Relaxed point defects in GeZn3N2O2 (Pmc21)

Each is one defect in a periodic cell, named by the atoms that it adds and removes. Nearby atoms may have rearranged, and its site needn't be the most stable one. Unless it was free, the lattice is the bulk crystal's, which may come from another functional.

One interstitial Zn atom (Ge12N24O24Zn37, charge +2), relaxed in r2SCAN:
97
Lattice="0 0 -10.4063 9.434 0 -5.2032 0 -11.2879 0" pbc="T T T"
Zn 7.86 -5.201 -14.646
N 6.298 -0.772 -13.784
N 9.425 -0.771 -13.784
O 6.378 -6.412 -13.674
O 9.344 -6.414 -13.677
N 7.863 -9.436 -13.623
O 7.859 -3.755 -13.384
Ge 6.293 -10.339 -13.058
Zn 7.859 -7.577 -12.958
Zn 7.862 -1.815 -13.044
Zn 6.165 -4.597 -12.722
N 3.157 -10.429 -11.201
N 6.292 -10.41 -11.197
N 9.43 -10.411 -11.194
O 1.704 -7.554 -11.063
O 4.76 -7.501 -11.06
O 7.864 -7.518 -11.008
O 3.111 -4.644 -10.98
N 1.559 -1.751 -11.002
N 4.718 -1.754 -11.013
N 7.861 -1.756 -10.983
O 6.274 -4.668 -10.803
Zn 4.717 -9.388 -10.463
Ge 3.148 -0.849 -10.455
Ge 6.28 -0.833 -10.463
Zn 1.613 -9.415 -10.435
Zn 7.859 -9.409 -10.431
Zn 3.216 -6.501 -10.391
Zn 1.526 -3.657 -10.362
Zn 6.305 -6.572 -10.327
Zn 9.424 -6.571 -10.329
Zn 4.658 -3.622 -10.333
Zn 7.859 -3.628 -10.29
N 3.134 -0.765 -8.59
N 6.253 -0.739 -8.597
N 1.561 -9.42 -8.42
N 4.699 -9.43 -8.441
N 7.862 -9.438 -8.409
O 6.269 -6.565 -8.352
O 3.096 -6.488 -8.425
O 1.563 -3.666 -8.39
O 4.699 -3.654 -8.359
O 7.855 -3.662 -8.214
Ge -0.001 -10.339 -7.852
Ge 3.136 -10.335 -7.863
Ge 6.269 -10.312 -7.856
Zn 7.858 -1.642 -7.92
Zn 7.857 -7.557 -7.78
Zn 1.533 -7.507 -7.828
Zn 4.635 -7.544 -7.844
Zn 6.205 -4.721 -7.838
Zn 1.576 -1.777 -7.831
Zn 4.706 -1.765 -7.815
Zn 3.132 -4.65 -7.747
Zn 0.122 -4.595 -7.525
N 3.13 -10.43 -5.999
N 6.266 -10.377 -5.986
Zn 7.86 -3.476 -6.014
O 1.534 -7.503 -5.854
O 4.58 -7.55 -5.863
N 7.862 -1.604 -5.868
O 7.856 -7.491 -5.781
O 3.179 -4.642 -5.78
N 1.572 -1.754 -5.811
N 4.731 -1.752 -5.796
O 6.367 -4.725 -5.742
O 9.353 -4.727 -5.746
O 0.014 -4.666 -5.604
Zn 1.573 -9.39 -5.258
Zn 6.138 -6.692 -5.291
Ge 0.01 -0.834 -5.259
Ge 3.142 -0.849 -5.252
Zn 4.671 -9.411 -5.238
Zn 7.857 -9.406 -5.234
Zn 3.071 -6.497 -5.184
Zn 4.761 -3.657 -5.152
Ge 6.272 -0.802 -5.241
Zn 1.631 -3.621 -5.132
N 3.154 -0.765 -3.387
N 0.031 -0.739 -3.394
N 1.591 -9.429 -3.235
N 4.73 -9.422 -3.221
O 0.016 -6.568 -3.15
O 3.193 -6.487 -3.218
O 1.584 -3.655 -3.158
O 4.723 -3.668 -3.181
Ge 0.021 -10.313 -2.652
Ge 3.155 -10.335 -2.659
Zn 1.652 -7.544 -2.638
Zn 4.758 -7.509 -2.628
Zn 0.073 -4.72 -2.642
Zn 1.582 -1.763 -2.616
Zn 4.714 -1.776 -2.627
Zn 3.149 -4.649 -2.541
N 0.018 -10.376 -0.781
Zn 0.142 -6.697 -0.091
Ge 0.019 -0.801 -0.039

One interstitial Ge atom (Ge13N24O24Zn36, charge +4), loosely relaxed in r2SCAN:
97
Lattice="0 0 -10.4063 9.434 0 -5.2032 0 -11.2879 0" pbc="T T T"
N 6.284 -0.829 -13.733
N 7.858 -9.525 -13.54
O 7.903 -3.696 -13.5
Zn 7.913 -7.622 -13.392
O 6.228 -6.597 -13.415
Zn 6.3 -4.644 -13.247
Ge 6.268 -10.401 -12.997
Zn 4.709 -1.821 -12.965
Zn 7.867 -1.78 -12.996
Zn 6.089 -6.718 -11.392
N 3.144 -10.507 -11.162
N 6.293 -10.422 -11.127
N 9.418 -10.416 -11.125
O 4.524 -7.673 -11.133
O 1.515 -7.559 -11.047
O 3.231 -4.726 -10.951
N 1.586 -1.822 -10.976
N 4.753 -1.835 -10.951
N 7.864 -1.716 -10.981
O 9.417 -4.724 -10.939
O 7.783 -7.291 -10.569
O 6.482 -4.963 -10.607
Zn 7.931 -3.54 -10.513
Zn 1.588 -9.459 -10.432
Zn 4.681 -9.482 -10.39
Zn 3.102 -6.583 -10.374
Ge 0.034 -0.912 -10.397
Ge 3.156 -0.925 -10.413
Ge 6.279 -0.861 -10.404
Zn 7.854 -9.41 -10.337
Zn 0.093 -6.52 -10.261
Zn 1.665 -3.694 -10.335
Zn 4.783 -3.738 -10.295
Ge 7.555 -5.891 -9.303
N 3.153 -0.831 -8.554
O 7.822 -4.186 -8.51
N 0.01 -0.821 -8.535
N 6.292 -0.838 -8.538
N 1.578 -9.513 -8.411
N 4.727 -9.492 -8.377
O 3.206 -6.555 -8.41
O 9.151 -6.503 -8.448
O 1.612 -3.708 -8.372
N 7.867 -9.504 -8.326
O 4.743 -3.712 -8.333
O 0.051 -6.552 -8.239
O 6.416 -6.518 -8.077
Zn 1.689 -7.64 -7.852
Ge 0.021 -10.397 -7.793
Ge 3.147 -10.409 -7.827
Ge 6.278 -10.409 -7.799
Zn 4.725 -7.601 -7.795
Zn 1.589 -1.83 -7.789
Zn 4.698 -1.818 -7.78
Zn 7.859 -1.733 -7.755
Zn 3.151 -4.711 -7.748
Zn 0.065 -4.645 -7.742
Zn 7.905 -7.794 -7.391
Zn 6.142 -4.554 -7.391
N 3.147 -10.486 -5.965
N 6.295 -10.489 -5.94
O 1.711 -7.651 -5.855
O 4.748 -7.576 -5.793
O 3.142 -4.706 -5.779
N 1.561 -1.792 -5.773
N 4.717 -1.806 -5.764
N 7.871 -1.813 -5.775
Zn 0.224 -6.612 -5.573
O 7.89 -7.562 -5.477
O 6.3 -4.682 -5.494
Zn 1.603 -9.491 -5.185
Zn 4.712 -9.48 -5.234
Zn 3.192 -6.551 -5.199
Ge 0.021 -0.856 -5.207
Ge 3.143 -0.901 -5.213
Ge 6.278 -0.911 -5.19
Zn 7.867 -9.561 -5.148
Zn 6.235 -6.584 -5.128
Zn 1.588 -3.685 -5.147
Zn 7.952 -3.66 -5.09
Zn 4.624 -3.65 -5.081
N 0.001 -0.85 -3.339
N 3.136 -0.848 -3.349
N 1.558 -9.499 -3.172
N 4.7 -9.546 -3.22
O 2.989 -6.532 -3.235
O 1.574 -3.728 -3.18
O 4.684 -3.721 -3.103
Zn 4.427 -7.696 -2.743
Ge 0.013 -10.424 -2.592
Ge 3.133 -10.432 -2.614
Zn 1.47 -7.591 -2.616
Zn 1.589 -1.852 -2.582
Zn 3.122 -4.716 -2.5
Zn 0.125 -4.683 -2.414
N 0.007 -10.489 -0.733
O 0.047 -4.702 -0.497

One interstitial Ge atom (Ge13N24O24Zn36, charge +2), loosely relaxed in r2SCAN:
97
Lattice="0 0 -10.4063 9.434 0 -5.2032 0 -11.2879 0" pbc="T T T"
N 6.281 -0.838 -13.739
O 7.867 -3.67 -13.601
N 7.862 -9.557 -13.54
O 6.233 -6.559 -13.401
Zn 7.865 -7.65 -13.179
Zn 6.254 -4.563 -13.085
Ge 6.273 -10.42 -12.989
Zn 4.697 -1.824 -12.988
Zn 7.861 -1.809 -12.974
N 3.144 -10.464 -11.152
Zn 6.183 -6.543 -11.167
N 6.282 -10.477 -11.125
O 4.64 -7.616 -11.055
O 6.242 -4.622 -11.102
O 1.546 -7.561 -10.962
O 7.862 -7.609 -11.013
O 3.152 -4.73 -10.984
N 1.579 -1.794 -10.983
N 4.707 -1.789 -10.973
N 7.861 -1.8 -10.956
Zn 1.575 -9.46 -10.408
Zn 4.713 -9.461 -10.387
Zn 7.857 -9.479 -10.373
Zn 3.141 -6.573 -10.365
Zn 1.635 -3.674 -10.357
Zn 4.694 -3.687 -10.364
Zn 7.854 -3.69 -10.403
Ge 0.01 -0.91 -10.401
Ge 3.144 -0.886 -10.41
Ge 6.279 -0.909 -10.402
Zn 0.063 -6.544 -10.232
Ge 7.827 -6.085 -9.242
N 6.292 -0.852 -8.538
N 9.428 -0.856 -8.535
N 0.007 -0.838 -8.534
N 3.157 -0.821 -8.546
N 1.576 -9.527 -8.39
N 4.733 -9.489 -8.367
O 3.238 -6.572 -8.395
O 1.651 -3.689 -8.398
O 4.731 -3.735 -8.384
N 7.862 -9.519 -8.336
O 7.857 -3.795 -8.326
O 0.054 -6.552 -8.196
O 9.238 -6.591 -8.105
O 6.48 -6.594 -8.044
Zn 1.718 -7.65 -7.862
Zn 0.036 -4.566 -7.852
Ge 0.016 -10.421 -7.783
Ge 3.157 -10.402 -7.812
Ge 6.28 -10.434 -7.803
Zn 4.706 -1.85 -7.802
Zn 7.857 -1.863 -7.789
Zn 1.594 -1.826 -7.785
Zn 4.772 -7.597 -7.75
Zn 3.159 -4.723 -7.745
Zn 6.206 -4.614 -7.55
Zn 7.875 -7.876 -7.281
N 0.001 -10.479 -5.919
N 3.145 -10.465 -5.949
N 6.287 -10.483 -5.938
Zn 0.112 -6.556 -5.913
O 0.039 -4.639 -5.867
O 1.654 -7.623 -5.848
O 4.74 -7.567 -5.752
O 3.135 -4.735 -5.785
N 1.581 -1.794 -5.77
N 4.709 -1.795 -5.783
N 7.861 -1.79 -5.772
O 6.271 -4.707 -5.623
O 7.869 -7.582 -5.398
Zn 1.574 -9.469 -5.182
Zn 4.717 -9.465 -5.207
Zn 3.149 -6.575 -5.16
Zn 1.597 -3.69 -5.157
Zn 4.649 -3.674 -5.156
Zn 7.867 -3.665 -5.155
Ge 0.009 -0.912 -5.196
Ge 3.144 -0.887 -5.208
Ge 6.278 -0.911 -5.199
Zn 7.86 -9.566 -5.121
Zn 6.232 -6.557 -5.039
N 3.131 -0.822 -3.344
N 1.554 -9.49 -3.163
N 4.712 -9.529 -3.189
O 3.047 -6.565 -3.193
O 1.559 -3.734 -3.181
O 4.634 -3.685 -3.2
Zn 4.558 -7.654 -2.663
Ge 0.009 -10.436 -2.599
Ge 3.131 -10.403 -2.609
Zn 1.516 -7.594 -2.553
Zn 1.586 -1.852 -2.593
Zn 3.131 -4.719 -2.537
Zn 0.079 -4.626 -2.369
N 0.003 -10.481 -0.733
O 0.02 -4.707 -0.44

One interstitial Ge atom (Ge13N24O24Zn36, charge +3, atomic moments summing to 0.9 μB), loosely relaxed in r2SCAN:
97
Lattice="0 0 -10.4063 9.434 0 -5.2032 0 -11.2879 0" pbc="T T T"
N 6.286 -0.829 -13.74
O 7.857 -3.681 -13.569
N 7.861 -9.517 -13.523
O 6.229 -6.561 -13.366
Zn 7.858 -7.619 -13.188
Ge 6.273 -10.409 -12.992
Zn 6.253 -4.566 -13.036
Zn 4.702 -1.82 -12.99
Zn 7.859 -1.801 -12.983
N 3.141 -10.483 -11.159
Zn 6.074 -6.565 -11.161
N 6.292 -10.447 -11.124
N 9.424 -10.447 -11.122
O 4.576 -7.651 -11.073
O 1.519 -7.568 -10.995
O 3.165 -4.73 -10.982
O 6.28 -4.671 -11.018
N 1.575 -1.808 -10.978
N 4.721 -1.794 -10.974
N 7.86 -1.764 -10.968
O 7.857 -7.424 -10.753
Zn 1.574 -9.473 -10.427
Zn 4.695 -9.483 -10.384
Zn 3.101 -6.575 -10.379
Zn 7.857 -3.622 -10.43
Ge 0.007 -0.918 -10.401
Ge 3.143 -0.903 -10.414
Ge 6.278 -0.886 -10.402
Zn 7.856 -9.442 -10.347
Zn 1.641 -3.681 -10.341
Zn 4.7 -3.687 -10.346
Zn 0.061 -6.562 -10.22
Ge 7.855 -6.025 -9.293
N 3.157 -0.831 -8.551
N 6.299 -0.857 -8.536
N 9.423 -0.861 -8.534
N 0.002 -0.83 -8.534
N 1.58 -9.534 -8.406
N 4.736 -9.499 -8.37
O 3.247 -6.561 -8.412
O 7.862 -3.92 -8.374
O 1.633 -3.699 -8.379
O 4.728 -3.733 -8.375
N 7.861 -9.511 -8.328
O 0.054 -6.562 -8.164
O 6.489 -6.554 -8.194
O 9.233 -6.553 -8.206
Zn 1.754 -7.668 -7.886
Ge 0.016 -10.409 -7.787
Ge 3.156 -10.414 -7.816
Ge 6.284 -10.436 -7.798
Zn 4.774 -7.601 -7.783
Zn 0.026 -4.567 -7.829
Zn 7.859 -1.879 -7.797
Zn 1.589 -1.823 -7.785
Zn 4.707 -1.847 -7.794
Zn 3.155 -4.718 -7.74
Zn 6.178 -4.622 -7.526
Zn 7.865 -7.838 -7.326
N 3.147 -10.48 -5.954
N 6.294 -10.49 -5.936
N 9.429 -10.491 -5.935
O 1.711 -7.649 -5.87
Zn 0.209 -6.567 -5.948
O 4.772 -7.567 -5.789
O 0.004 -4.672 -5.812
O 3.126 -4.73 -5.779
N 1.567 -1.794 -5.77
N 4.713 -1.807 -5.776
N 7.861 -1.817 -5.781
O 6.27 -4.723 -5.613
O 7.866 -7.572 -5.439
Zn 1.588 -9.483 -5.182
Zn 4.717 -9.471 -5.225
Zn 3.188 -6.575 -5.176
Ge 0.009 -0.886 -5.197
Ge 3.145 -0.901 -5.213
Ge 6.282 -0.918 -5.2
Zn 7.862 -9.557 -5.122
Zn 1.589 -3.687 -5.148
Zn 4.649 -3.68 -5.137
Zn 7.862 -3.681 -5.129
Zn 6.235 -6.565 -5.018
N 3.132 -0.831 -3.35
N 1.552 -9.499 -3.167
N 4.709 -9.536 -3.205
O 3.042 -6.562 -3.21
O 1.564 -3.731 -3.178
O 4.65 -3.695 -3.176
Zn 4.532 -7.673 -2.682
Ge 0.004 -10.438 -2.594
Ge 3.132 -10.414 -2.614
Zn 1.513 -7.6 -2.583
Zn 1.588 -1.847 -2.589
Zn 3.132 -4.72 -2.537
Zn 0.117 -4.625 -2.332
O 0.02 -4.722 -0.417

O in place of one Zn atom (Ge12N24O25Zn35, charge -2), loosely relaxed in r2SCAN:
96
Lattice="0 0 -10.4063 9.434 0 -5.2032 0 -11.2879 0" pbc="T T T"
O 9.221 -6.355 -13.72
N 6.273 -0.814 -13.732
N 9.413 -0.793 -13.714
N 7.818 -9.489 -13.582
O 6.281 -6.596 -13.562
O 7.829 -3.657 -13.565
Ge 6.275 -10.383 -13.006
Ge 9.411 -10.317 -12.966
Zn 7.974 -7.559 -13.003
Zn 6.318 -4.749 -12.962
Zn 4.728 -1.865 -12.985
Zn 7.858 -1.812 -12.973
Zn 4.721 -7.583 -12.942
O 1.57 -7.536 -11.16
N 3.161 -10.47 -11.143
N 6.29 -10.462 -11.134
N 9.41 -10.512 -11.109
O 4.702 -7.572 -10.971
O 7.852 -7.556 -11.001
O 3.139 -4.694 -10.966
O 6.286 -4.724 -10.98
O 9.432 -4.656 -10.977
N 1.575 -1.785 -10.954
N 4.723 -1.807 -10.96
N 7.854 -1.802 -10.947
Zn 1.592 -9.347 -10.48
Zn 4.717 -9.427 -10.387
Zn 7.875 -9.414 -10.401
Zn 0.063 -6.571 -10.368
Zn 6.27 -6.585 -10.351
Zn 9.4 -6.522 -10.394
Zn 7.842 -3.715 -10.353
Ge 0.008 -0.868 -10.374
Ge 3.152 -0.894 -10.405
Ge 6.29 -0.891 -10.399
Zn 3.075 -6.595 -10.329
Zn 1.576 -3.703 -10.333
Zn 4.717 -3.734 -10.337
N 1.657 -9.682 -8.512
N 9.432 -0.854 -8.513
N 3.182 -0.85 -8.539
N 6.3 -0.823 -8.528
N 4.779 -9.496 -8.365
N 7.895 -9.502 -8.376
O 6.295 -6.598 -8.384
O 3.219 -6.523 -8.436
O 9.347 -6.504 -8.364
O 1.587 -3.667 -8.359
O 4.736 -3.733 -8.362
O 7.835 -3.722 -8.374
Ge 3.235 -10.422 -7.811
Ge 6.334 -10.387 -7.8
Zn 4.652 -7.559 -7.782
Zn 7.865 -7.585 -7.761
Zn 3.117 -4.766 -7.773
Zn 0.009 -4.674 -7.755
Zn 4.74 -1.881 -7.781
Zn 7.86 -1.867 -7.769
Zn 1.563 -1.806 -7.782
Zn 6.285 -4.765 -7.735
O 1.018 -8.688 -7.575
N 3.161 -10.457 -5.95
N 6.299 -10.456 -5.932
O 7.875 -7.567 -5.795
O 4.757 -7.548 -5.791
O 3.178 -4.668 -5.79
O 6.312 -4.714 -5.76
N 1.583 -1.79 -5.756
N 4.729 -1.781 -5.758
N 7.869 -1.782 -5.749
Zn 1.552 -9.366 -5.346
Zn 4.719 -9.406 -5.193
Zn 7.88 -9.416 -5.192
Zn 3.208 -6.52 -5.169
Zn 1.597 -3.712 -5.163
Zn 4.746 -3.699 -5.15
Ge 0.001 -0.915 -5.178
Ge 3.149 -0.882 -5.199
Ge 6.299 -0.88 -5.189
O 1.589 -7.487 -5.142
Zn 6.336 -6.579 -5.114
Zn 7.886 -3.71 -5.128
N 3.156 -0.841 -3.331
N 1.583 -9.544 -3.179
N 4.706 -9.495 -3.169
O 1.589 -3.715 -3.182
O 4.743 -3.721 -3.172
O 3.239 -6.508 -3.146
Zn 1.576 -7.534 -2.848
Ge 0.029 -10.403 -2.605
Ge 3.139 -10.401 -2.608
Zn 1.581 -1.857 -2.571
Zn 0.002 -4.689 -2.543
Zn 3.163 -4.7 -2.519
N 0.007 -10.458 -0.734
O 0.016 -4.663 -0.592

O in place of one Zn atom (Ge12N24O25Zn35, charge -4), loosely relaxed in r2SCAN:
96
Lattice="0 0 -10.4063 9.434 0 -5.2032 0 -11.2879 0" pbc="T T T"
O 8.45 -5.8 -14.056
N 6.225 -0.836 -13.734
N 7.688 -9.505 -13.616
O 6.057 -6.589 -13.516
O 7.766 -3.438 -13.48
Ge 6.246 -10.406 -13.01
Zn 7.781 -7.48 -12.996
Zn 6.39 -4.74 -12.989
Zn 9.377 -4.572 -12.973
Zn 4.738 -1.906 -12.977
Zn 7.921 -1.607 -12.98
Zn 4.594 -7.64 -12.9
N 3.21 -10.533 -11.161
N 6.292 -10.479 -11.127
O 1.553 -7.583 -11.04
O 7.767 -7.532 -10.953
O 3.184 -4.711 -10.961
O 6.334 -4.725 -10.98
N 1.607 -1.788 -10.95
N 4.773 -1.836 -10.956
N 7.912 -1.75 -10.955
O 4.659 -7.598 -10.929
Zn 1.65 -9.457 -10.423
Zn 4.723 -9.463 -10.354
Zn 7.88 -9.405 -10.429
Zn 7.899 -3.691 -10.394
Ge 3.196 -0.935 -10.374
Ge 6.328 -0.899 -10.387
Zn 3.062 -6.593 -10.28
Zn 6.216 -6.573 -10.307
Zn 4.763 -3.753 -10.334
Zn 1.594 -3.715 -10.35
Ge 0.027 -0.864 -10.343
Zn 0.111 -6.878 -9.949
N 1.841 -9.746 -8.546
O 9.381 -6.57 -8.47
N 3.285 -0.96 -8.512
N 6.356 -0.864 -8.519
N 0.018 -0.639 -8.517
N 7.904 -9.511 -8.384
O 3.248 -6.475 -8.397
O 4.79 -3.783 -8.359
O 1.581 -3.661 -8.353
O 7.887 -3.738 -8.41
N 4.814 -9.531 -8.343
O 6.288 -6.618 -8.342
O 0.19 -7.993 -7.997
Ge 0.124 -9.842 -7.85
Ge 3.254 -10.483 -7.812
Ge 6.361 -10.423 -7.803
Zn 7.883 -7.588 -7.751
Zn 4.82 -1.939 -7.757
Zn 7.937 -1.885 -7.757
Zn 1.542 -1.73 -7.829
Zn 4.626 -7.597 -7.738
Zn 6.353 -4.778 -7.712
Zn 3.133 -4.718 -7.735
N 0.044 -10.35 -5.973
N 3.223 -10.512 -5.929
N 6.318 -10.528 -5.945
O 4.814 -7.567 -5.751
O 7.916 -7.63 -5.799
O 0.026 -4.715 -5.815
O 3.182 -4.691 -5.753
N 1.591 -1.773 -5.787
O 6.351 -4.735 -5.747
N 4.756 -1.85 -5.743
N 7.913 -1.845 -5.732
O 1.669 -7.554 -5.45
Zn 0.026 -6.65 -5.323
Ge 0.041 -0.795 -5.26
Zn 7.864 -9.473 -5.173
Zn 1.652 -9.415 -5.237
Zn 4.773 -9.442 -5.19
Zn 1.584 -3.701 -5.19
Ge 3.184 -0.926 -5.198
Ge 6.333 -0.947 -5.183
Zn 3.232 -6.567 -5.139
Zn 6.436 -6.593 -5.05
Zn 4.782 -3.759 -5.125
Zn 8.003 -3.89 -5.006
N 0.034 -0.826 -3.371
N 3.15 -0.887 -3.33
N 1.594 -9.532 -3.154
N 4.663 -9.52 -3.165
O 4.729 -3.763 -3.153
O 1.588 -3.724 -3.213
O 3.107 -6.549 -3.123
Zn 1.51 -7.571 -2.658
Ge 0.029 -10.41 -2.609
Ge 3.14 -10.449 -2.609
Zn 0.026 -4.769 -2.555
Zn 1.564 -1.875 -2.569
Zn 3.146 -4.718 -2.519
N 0.021 -10.469 -0.754
O 0.122 -4.707 -0.651

O in place of one Zn atom (Ge12N24O25Zn35, charge -1, atomic moments summing to 0.8 μB), loosely relaxed in r2SCAN:
96
Lattice="0 0 -10.4063 9.434 0 -5.2032 0 -11.2879 0" pbc="T T T"
O 9.27 -6.436 -13.695
N 6.293 -0.811 -13.731
N 7.831 -9.475 -13.57
O 6.27 -6.59 -13.574
O 7.844 -3.69 -13.575
Ge 6.264 -10.378 -13.002
Ge 9.334 -10.429 -12.997
Zn 4.709 -7.574 -12.957
Zn 7.929 -7.535 -12.977
Zn 6.311 -4.745 -12.959
Zn 4.737 -1.872 -12.984
Zn 7.85 -1.857 -12.978
N 3.151 -10.471 -11.116
N 6.291 -10.454 -11.134
N 9.43 -10.467 -11.142
O 1.568 -7.562 -11.113
O 4.701 -7.575 -10.991
O 7.835 -7.552 -10.99
O 3.14 -4.685 -10.994
O 6.287 -4.722 -10.98
O 9.425 -4.672 -10.983
N 1.577 -1.791 -10.961
N 4.725 -1.8 -10.959
N 7.863 -1.781 -10.956
Zn 1.573 -9.379 -10.511
Zn 4.721 -9.416 -10.385
Zn 7.867 -9.403 -10.396
Zn 0.048 -6.572 -10.365
Zn 3.09 -6.578 -10.365
Zn 9.396 -6.535 -10.385
Zn 7.845 -3.707 -10.363
Ge 0.001 -0.904 -10.402
Ge 3.152 -0.907 -10.398
Ge 6.29 -0.884 -10.397
Zn 6.251 -6.579 -10.337
Zn 1.576 -3.717 -10.344
Zn 4.716 -3.736 -10.342
O 3.28 -6.439 -8.491
N 3.151 -0.85 -8.53
N 0.007 -0.835 -8.533
N 6.291 -0.816 -8.528
N 9.427 -0.836 -8.513
N 4.745 -9.488 -8.361
N 7.886 -9.493 -8.369
O 6.287 -6.602 -8.375
O 9.365 -6.519 -8.365
O 1.567 -3.684 -8.371
O 4.736 -3.707 -8.371
O 7.832 -3.726 -8.384
N 1.584 -9.573 -8.349
Ge 3.245 -10.448 -7.788
Ge 6.32 -10.381 -7.802
Zn 7.856 -7.571 -7.758
Zn 4.619 -7.545 -7.773
Zn 0.012 -4.723 -7.757
Zn 3.12 -4.721 -7.763
Zn 9.427 -4.695 -7.751
Zn 1.575 -1.852 -7.759
Zn 4.741 -1.873 -7.777
Zn 7.85 -1.873 -7.784
O 1.626 -8.387 -7.712
Zn 6.269 -4.761 -7.75
N 3.155 -10.475 -5.933
N 6.29 -10.458 -5.934
N 9.426 -10.469 -5.915
O 4.736 -7.554 -5.787
O 7.868 -7.568 -5.79
O 3.16 -4.676 -5.784
O 6.298 -4.719 -5.773
N 4.728 -1.785 -5.754
N 7.864 -1.798 -5.758
N 1.578 -1.781 -5.742
O 1.566 -7.537 -5.253
Zn 1.578 -9.416 -5.232
Zn 4.713 -9.408 -5.188
Zn 7.852 -9.41 -5.191
Zn 3.172 -6.539 -5.181
Zn 1.578 -3.715 -5.164
Zn 4.736 -3.71 -5.156
Ge 0.001 -0.893 -5.178
Ge 3.155 -0.897 -5.175
Ge 6.299 -0.885 -5.193
Zn 6.318 -6.578 -5.129
Zn 7.874 -3.734 -5.139
N 3.159 -0.838 -3.307
N 1.573 -9.528 -3.151
N 4.695 -9.495 -3.162
O 3.204 -6.521 -3.161
O 1.576 -3.715 -3.188
O 4.741 -3.723 -3.179
Zn 1.568 -7.531 -2.787
Ge 0.013 -10.397 -2.593
Ge 3.133 -10.398 -2.592
Zn 1.578 -1.864 -2.58
Zn 3.154 -4.699 -2.543
O 0.012 -4.681 -0.593

O in place of one Zn atom (Ge12N24O25Zn35, charge -3, atomic moments summing to 0.8 μB), loosely relaxed in r2SCAN:
96
Lattice="0 0 -10.4063 9.434 0 -5.2032 0 -11.2879 0" pbc="T T T"
Ge 9.433 -0.851 -15.559
O 9.047 -6.203 -13.886
N 6.259 -0.82 -13.736
N 9.411 -0.736 -13.706
N 7.784 -9.498 -13.617
O 6.307 -6.626 -13.524
O 7.831 -3.612 -13.544
Ge 6.273 -10.38 -13.025
Zn 8.118 -7.579 -12.962
Zn 6.358 -4.773 -12.976
Zn 4.728 -1.868 -12.988
Zn 7.875 -1.759 -12.972
Zn 4.752 -7.597 -12.918
N 3.17 -10.487 -11.169
O 1.586 -7.541 -11.185
N 9.405 -10.561 -11.098
N 6.288 -10.479 -11.148
O 6.274 -4.736 -10.987
N 4.726 -1.813 -10.963
O 4.688 -7.589 -10.947
O 7.818 -7.555 -10.94
O 3.143 -4.691 -10.936
N 1.571 -1.774 -10.946
N 7.851 -1.84 -10.946
Zn 1.588 -9.365 -10.516
Zn 4.718 -9.453 -10.392
Zn 7.887 -9.443 -10.418
Zn 7.846 -3.755 -10.373
Ge 3.156 -0.895 -10.399
Ge 6.299 -0.905 -10.405
Ge 9.431 -0.943 -10.382
Zn 3.07 -6.604 -10.319
Zn 6.247 -6.587 -10.338
Zn 1.576 -3.692 -10.33
Zn 4.728 -3.729 -10.331
N 1.682 -9.747 -8.615
N 3.203 -0.869 -8.533
N 9.43 -0.885 -8.51
N 6.304 -0.835 -8.534
N 4.767 -9.497 -8.371
N 7.879 -9.521 -8.386
O 6.273 -6.593 -8.372
O 3.204 -6.515 -8.422
O 9.343 -6.517 -8.382
O 4.755 -3.739 -8.356
O 7.835 -3.73 -8.392
O 1.6 -3.648 -8.354
Ge 3.201 -10.409 -7.837
Ge 6.318 -10.398 -7.808
Ge 0.034 -10.176 -7.751
Zn 4.639 -7.564 -7.77
Zn 7.853 -7.598 -7.805
Zn 3.128 -4.752 -7.771
Zn 0.022 -4.648 -7.757
Zn 4.746 -1.883 -7.779
Zn 7.859 -1.879 -7.76
Zn 1.538 -1.765 -7.795
Zn 6.301 -4.769 -7.715
O 0.522 -8.452 -7.199
N 3.142 -10.455 -5.966
N 9.425 -10.462 -5.963
N 6.281 -10.468 -5.943
O 7.891 -7.591 -5.845
O 4.811 -7.547 -5.781
O 0.014 -4.708 -5.782
O 3.205 -4.67 -5.788
N 1.582 -1.82 -5.762
N 4.722 -1.786 -5.761
O 6.333 -4.726 -5.741
N 7.866 -1.79 -5.742
Zn 1.513 -9.325 -5.396
Zn 4.705 -9.41 -5.199
Zn 7.865 -9.427 -5.198
Zn 0.019 -6.611 -5.236
Zn 1.605 -3.738 -5.171
Ge 3.135 -0.882 -5.211
Ge 6.294 -0.887 -5.19
Zn 6.415 -6.597 -5.064
Zn 3.309 -6.497 -5.11
Zn 4.77 -3.697 -5.142
Zn 7.912 -3.727 -5.1
O 1.699 -7.46 -5.022
N 3.151 -0.853 -3.342
N 1.567 -9.553 -3.189
N 4.688 -9.497 -3.176
O 1.611 -3.721 -3.191
O 4.77 -3.727 -3.167
O 3.286 -6.482 -3.091
Zn 1.602 -7.529 -2.87
Ge 0.019 -10.421 -2.627
Ge 3.125 -10.406 -2.63
Zn 0.008 -4.699 -2.594
Zn 1.581 -1.864 -2.562
Zn 3.186 -4.675 -2.486
O 0.036 -4.631 -0.649
Zn 0.074 -6.563 -0.055
